Relaxed structures from a DFT study of CO adsorbed on chlorinated monoclinic HfO2(-111), with 2.3 terminal Cl and 6.9 bridging Cl per nm²

They can include metastable forms and reference structures, such as a clean host or a free molecule. Learned potentials proposed many of the starting structures, and made any amorphous part.

A slab (CCl24Hf36O61), relaxed in r2SCAN+rVV10 with the first 42 atoms held:
122
Lattice="11.8704 0 0 -4.9449 11.0328 0 0 0 28" pbc="T T F"
Cl 4.511 2.11 5
Cl -1.092 5.788 5.001
Cl 5.171 9.465 5
Cl -0.351 2.509 5.469
Cl 5.913 6.187 5.468
Cl 0.31 9.863 5.469
Cl 7.944 3.608 5.684
Cl 2.34 7.286 5.684
Cl -3.265 10.963 5.684
Cl 7.888 0.628 5.99
Cl 2.283 4.305 5.99
Cl -3.322 7.982 5.99
O 10.39 0.469 7.192
Hf 9.594 2.335 7.177
O 4.785 4.146 7.191
Hf 3.989 6.012 7.177
O -0.821 7.824 7.192
Hf -1.616 9.69 7.177
Hf 3.752 2.41 7.281
Hf -1.853 6.087 7.281
Hf 4.412 9.765 7.281
O 4.139 0.48 7.472
O -1.466 4.158 7.473
O 4.799 7.835 7.473
Hf 6.124 0.074 7.667
Hf 0.519 3.752 7.667
Hf 6.784 7.429 7.666
O 1.78 2.051 7.759
O 8.045 5.729 7.76
O 2.44 9.406 7.759
Hf 0.452 0.42 7.875
Hf 6.717 4.098 7.874
Hf 1.112 7.775 7.874
O 5.896 2.092 8.122
O 0.29 5.77 8.122
O 6.556 9.447 8.122
O -0.585 2.196 8.509
O 5.681 5.873 8.509
O 0.076 9.551 8.509
O 8.383 2.891 8.671
O 2.777 6.569 8.671
O -2.828 10.246 8.671
O 3.76 2.921 9.389
O -1.845 6.599 9.388
O 4.42 10.276 9.387
O 6.624 0.19 9.748
O 1.019 3.868 9.747
O 7.284 7.545 9.747
O 0.229 0.289 9.985
O 6.495 3.967 9.985
O 0.89 7.644 9.985
Hf 5.439 2.032 10.283
Hf -0.167 5.71 10.284
Hf 6.099 9.387 10.283
O 4.192 0.409 10.45
O -1.413 4.087 10.45
O 4.851 7.764 10.451
Hf -0.273 2.315 10.623
Hf 5.992 5.993 10.622
Hf 0.387 9.671 10.623
Hf 8.528 3.478 10.666
Hf 2.922 7.154 10.667
Hf -2.682 10.832 10.667
O 9.672 1.692 10.828
O 4.067 5.368 10.829
O -1.538 9.047 10.829
Hf 8.43 0.061 10.98
Hf 2.824 3.739 10.982
Hf -2.781 7.417 10.981
O 1.755 1.819 11.296
O 8.02 5.498 11.295
O 2.414 9.175 11.296
O 7.239 1.909 11.514
O 1.633 5.585 11.517
O -3.972 9.264 11.515
O 4.497 2.841 11.884
O -1.108 6.521 11.884
O 5.157 10.198 11.882
O -0.122 2.906 12.642
O 6.142 6.583 12.642
O 0.535 10.261 12.644
O 8.847 3.588 12.749
O 3.239 7.262 12.751
O -2.365 10.941 12.751
O 7.976 0.001 13.143
O 2.371 3.677 13.146
O -3.234 7.357 13.145
Hf 1.547 1.676 13.412
Hf 7.813 5.356 13.411
Hf 2.206 9.033 13.413
O 0.206 0.059 13.505
O 6.474 3.739 13.502
O 0.868 7.412 13.508
Hf 7.733 2.023 13.567
Hf 2.127 5.699 13.572
Hf -3.479 9.378 13.57
O 9.717 1.623 13.807
O 4.112 5.298 13.81
O -1.494 8.978 13.812
Hf 4.502 3.367 13.989
Hf -1.105 7.048 13.993
Hf 5.159 10.725 13.99
O 3.462 1.627 14.12
Hf -1.354 3.444 14.136
O -2.141 5.307 14.116
Hf 4.911 7.12 14.136
O 4.123 8.983 14.112
Hf -0.692 10.798 14.143
Cl 5.99 1.471 15.254
Cl 0.381 5.144 15.267
Cl 6.642 8.82 15.263
Cl 0.311 2.167 15.607
Cl 6.578 5.844 15.605
Cl 0.979 9.527 15.606
Cl 8.591 3.26 15.81
Cl 2.985 6.937 15.811
Cl -2.636 10.61 15.804
Cl 3.783 3.666 16.289
Cl -1.818 7.343 16.29
Cl 4.439 11.02 16.285
C 4.363 0.795 18.22
O 3.791 1.099 19.139

A slab (CCl24Hf36O61), relaxed in r2SCAN+rVV10 with the first 42 atoms held:
122
Lattice="11.8704 0 0 -4.9449 11.0328 0 0 0 28" pbc="T T F"
Cl 4.511 2.11 5
Cl -1.092 5.788 5.001
Cl 5.171 9.465 5
Cl -0.351 2.509 5.469
Cl 5.913 6.187 5.468
Cl 0.31 9.863 5.469
Cl 7.944 3.608 5.684
Cl 2.34 7.286 5.684
Cl -3.265 10.963 5.684
Cl 7.888 0.628 5.99
Cl 2.283 4.305 5.99
Cl -3.322 7.982 5.99
O 10.39 0.469 7.192
Hf 9.594 2.335 7.177
O 4.785 4.146 7.191
Hf 3.989 6.012 7.177
O -0.821 7.824 7.192
Hf -1.616 9.69 7.177
Hf 3.752 2.41 7.281
Hf -1.853 6.087 7.281
Hf 4.412 9.765 7.281
O 4.139 0.48 7.472
O -1.466 4.158 7.473
O 4.799 7.835 7.473
Hf 6.124 0.074 7.667
Hf 0.519 3.752 7.667
Hf 6.784 7.429 7.666
O 1.78 2.051 7.759
O 8.045 5.729 7.76
O 2.44 9.406 7.759
Hf 0.452 0.42 7.875
Hf 6.717 4.098 7.874
Hf 1.112 7.775 7.874
O 5.896 2.092 8.122
O 0.29 5.77 8.122
O 6.556 9.447 8.122
O -0.585 2.196 8.509
O 5.681 5.873 8.509
O 0.076 9.551 8.509
O 8.383 2.891 8.671
O 2.777 6.569 8.671
O -2.828 10.246 8.671
O 3.76 2.921 9.388
O -1.846 6.599 9.389
O 4.42 10.276 9.388
O 6.624 0.19 9.748
O 1.019 3.868 9.748
O 7.284 7.545 9.748
O 0.229 0.289 9.986
O 6.495 3.966 9.985
O 0.89 7.644 9.985
Hf 5.439 2.032 10.284
Hf -0.167 5.71 10.284
Hf 6.098 9.387 10.284
O 4.192 0.409 10.451
O -1.413 4.087 10.451
O 4.851 7.764 10.451
Hf -0.273 2.315 10.623
Hf 5.993 5.993 10.622
Hf 0.387 9.67 10.622
Hf 8.528 3.477 10.667
Hf 2.922 7.154 10.667
Hf -2.683 10.832 10.667
O 9.672 1.691 10.828
O 4.067 5.369 10.829
O -1.538 9.047 10.829
Hf 8.429 0.061 10.982
Hf 2.824 3.739 10.982
Hf -2.781 7.417 10.982
O 1.755 1.819 11.295
O 8.02 5.497 11.295
O 2.414 9.175 11.296
O 7.238 1.909 11.516
O 1.633 5.585 11.517
O -3.972 9.264 11.516
O 4.496 2.842 11.884
O -1.108 6.521 11.884
O 5.157 10.198 11.883
O -0.123 2.905 12.642
O 6.142 6.582 12.642
O 0.537 10.261 12.642
O 8.845 3.586 12.75
O 3.238 7.262 12.751
O -2.366 10.941 12.751
O 7.975 0.001 13.145
O 2.371 3.677 13.146
O -3.235 7.356 13.146
Hf 1.547 1.677 13.412
Hf 7.813 5.355 13.412
Hf 2.207 9.033 13.413
O 0.206 0.058 13.506
O 6.473 3.737 13.506
O 0.868 7.413 13.508
Hf 7.732 2.023 13.57
Hf 2.126 5.699 13.572
Hf -3.48 9.378 13.571
O 9.717 1.623 13.808
O 4.111 5.299 13.809
O -1.494 8.978 13.808
Hf 4.5 3.368 13.99
Hf -1.105 7.047 13.993
Hf 5.159 10.725 13.991
O 3.463 1.627 14.117
Hf -1.353 3.443 14.137
O -2.141 5.307 14.114
Hf 4.911 7.12 14.136
O 4.124 8.983 14.112
Hf -0.693 10.797 14.137
Cl 5.986 1.469 15.262
Cl 0.38 5.145 15.268
Cl 6.643 8.822 15.265
Cl 0.313 2.167 15.606
Cl 6.578 5.844 15.606
Cl 0.974 9.525 15.605
Cl 8.591 3.26 15.81
Cl 2.985 6.937 15.811
Cl -2.628 10.612 15.806
Cl 3.777 3.665 16.287
Cl -1.825 7.345 16.287
Cl 4.438 11.02 16.285
O 4.631 0.585 18.166
C 3.888 1.114 18.829

A slab (CCl24Hf36O61), relaxed in r2SCAN+rVV10 with the first 42 atoms held:
122
Lattice="11.8704 0 0 -4.9449 11.0328 0 0 0 28" pbc="T T F"
Cl 4.511 2.11 5
Cl -1.092 5.788 5.001
Cl 5.171 9.465 5
Cl -0.351 2.509 5.469
Cl 5.913 6.187 5.468
Cl 0.31 9.863 5.469
Cl 7.944 3.608 5.684
Cl 2.34 7.286 5.684
Cl -3.265 10.963 5.684
Cl 7.888 0.628 5.99
Cl 2.283 4.305 5.99
Cl -3.322 7.982 5.99
O 10.39 0.469 7.192
Hf 9.594 2.335 7.177
O 4.785 4.146 7.191
Hf 3.989 6.012 7.177
O -0.821 7.824 7.192
Hf -1.616 9.69 7.177
Hf 3.752 2.41 7.281
Hf -1.853 6.087 7.281
Hf 4.412 9.765 7.281
O 4.139 0.48 7.472
O -1.466 4.158 7.473
O 4.799 7.835 7.473
Hf 6.124 0.074 7.667
Hf 0.519 3.752 7.667
Hf 6.784 7.429 7.666
O 1.78 2.051 7.759
O 8.045 5.729 7.76
O 2.44 9.406 7.759
Hf 0.452 0.42 7.875
Hf 6.717 4.098 7.874
Hf 1.112 7.775 7.874
O 5.896 2.092 8.122
O 0.29 5.77 8.122
O 6.556 9.447 8.122
O -0.585 2.196 8.509
O 5.681 5.873 8.509
O 0.076 9.551 8.509
O 8.383 2.891 8.671
O 2.777 6.569 8.671
O -2.828 10.246 8.671
O 3.76 2.921 9.389
O -1.846 6.599 9.389
O 4.42 10.276 9.388
O 6.624 0.19 9.748
O 1.019 3.868 9.748
O 7.284 7.545 9.748
O 0.229 0.289 9.986
O 6.495 3.966 9.986
O 0.89 7.644 9.986
Hf 5.439 2.032 10.284
Hf -0.167 5.71 10.284
Hf 6.098 9.387 10.283
O 4.192 0.409 10.45
O -1.413 4.087 10.452
O 4.852 7.764 10.452
Hf -0.273 2.315 10.623
Hf 5.993 5.992 10.622
Hf 0.387 9.67 10.622
Hf 8.528 3.477 10.667
Hf 2.922 7.154 10.667
Hf -2.683 10.832 10.667
O 9.672 1.691 10.829
O 4.067 5.368 10.829
O -1.538 9.046 10.829
Hf 8.43 0.061 10.981
Hf 2.824 3.739 10.982
Hf -2.781 7.417 10.981
O 1.755 1.819 11.296
O 8.02 5.497 11.296
O 2.414 9.174 11.296
O 7.239 1.908 11.517
O 1.633 5.585 11.517
O -3.972 9.263 11.516
O 4.497 2.842 11.885
O -1.108 6.521 11.884
O 5.157 10.198 11.883
O -0.122 2.905 12.643
O 6.143 6.582 12.642
O 0.537 10.261 12.642
O 8.845 3.586 12.751
O 3.239 7.262 12.751
O -2.365 10.941 12.751
O 7.976 0.001 13.145
O 2.371 3.677 13.146
O -3.235 7.356 13.146
Hf 1.547 1.677 13.412
Hf 7.813 5.355 13.412
Hf 2.207 9.032 13.412
O 0.207 0.058 13.506
O 6.473 3.736 13.506
O 0.868 7.413 13.508
Hf 7.732 2.022 13.57
Hf 2.127 5.699 13.572
Hf -3.479 9.377 13.571
O 9.717 1.623 13.808
O 4.111 5.298 13.809
O -1.494 8.977 13.808
Hf 4.5 3.367 13.99
Hf -1.105 7.046 13.992
Hf 5.159 10.724 13.991
O 3.463 1.627 14.119
Hf -1.353 3.443 14.137
O -2.14 5.306 14.114
Hf 4.912 7.12 14.136
O 4.123 8.983 14.113
Hf -0.692 10.797 14.137
Cl 5.986 1.468 15.264
Cl 0.38 5.145 15.268
Cl 6.643 8.821 15.265
Cl 0.315 2.167 15.607
Cl 6.578 5.844 15.606
Cl 0.973 9.524 15.606
Cl 8.591 3.26 15.811
Cl 2.986 6.937 15.81
Cl -2.629 10.609 15.805
Cl 3.779 3.665 16.288
Cl -1.825 7.344 16.287
Cl 4.441 11.019 16.286
O 4.615 0.565 18.188
C 3.718 0.989 18.723
